Relaxed surfaces of Ta5Hf2TiAu2 (Pmma)

Miller indices refer to the conventional cell with roughly a = 4.7 Å, b = 4.7 Å, c = 32.8 Å. A slab's termination, or an adsorbate's site, needn't be the most stable one. Unless it was free, the lattice is the bulk crystal's, which may come from another functional.

A (001) slab (8 Au, 8 Hf, 20 Ta and 4 Ti atoms), relaxed in r2SCAN:
40
Lattice="4.7259 0 0 0 4.7272 0 0 0 46.2626" pbc="T T F"
Au 2.363 1.182 7.474
Au 0 3.545 7.473
Hf 2.363 3.545 8.956
Ti 0 1.182 9.052
Ta 2.363 1.182 10.697
Ta 0 3.545 10.698
Ta 0 1.182 12.287
Ta 2.363 3.545 12.282
Ta 2.363 1.182 13.888
Ta 0 3.545 13.888
Hf 0 1.182 15.624
Hf 2.363 3.545 15.669
Au 2.363 1.182 17.386
Au 0 3.545 17.387
Hf 0 1.182 19.026
Ti 2.363 3.545 19.14
Ta 2.363 1.182 20.717
Ta 0 3.545 20.715
Ta 0 1.182 22.299
Ta 2.363 3.545 22.299
Ta 2.363 1.182 23.964
Ta 0 3.545 23.964
Ta 0 1.182 25.547
Ta 2.363 3.545 25.545
Ti 2.363 1.182 27.122
Hf 0 3.545 27.237
Au 0 1.182 28.875
Au 2.363 3.545 28.876
Hf 2.363 1.182 30.594
Hf 0 3.545 30.638
Ta 0 1.182 32.374
Ta 2.363 3.545 32.374
Ta 2.363 1.182 33.98
Ta 0 3.545 33.975
Ta 0 1.182 35.565
Ta 2.363 3.545 35.565
Ti 0 3.545 37.21
Hf 2.363 1.182 37.307
Au 0 1.182 38.789
Au 2.363 3.545 38.789
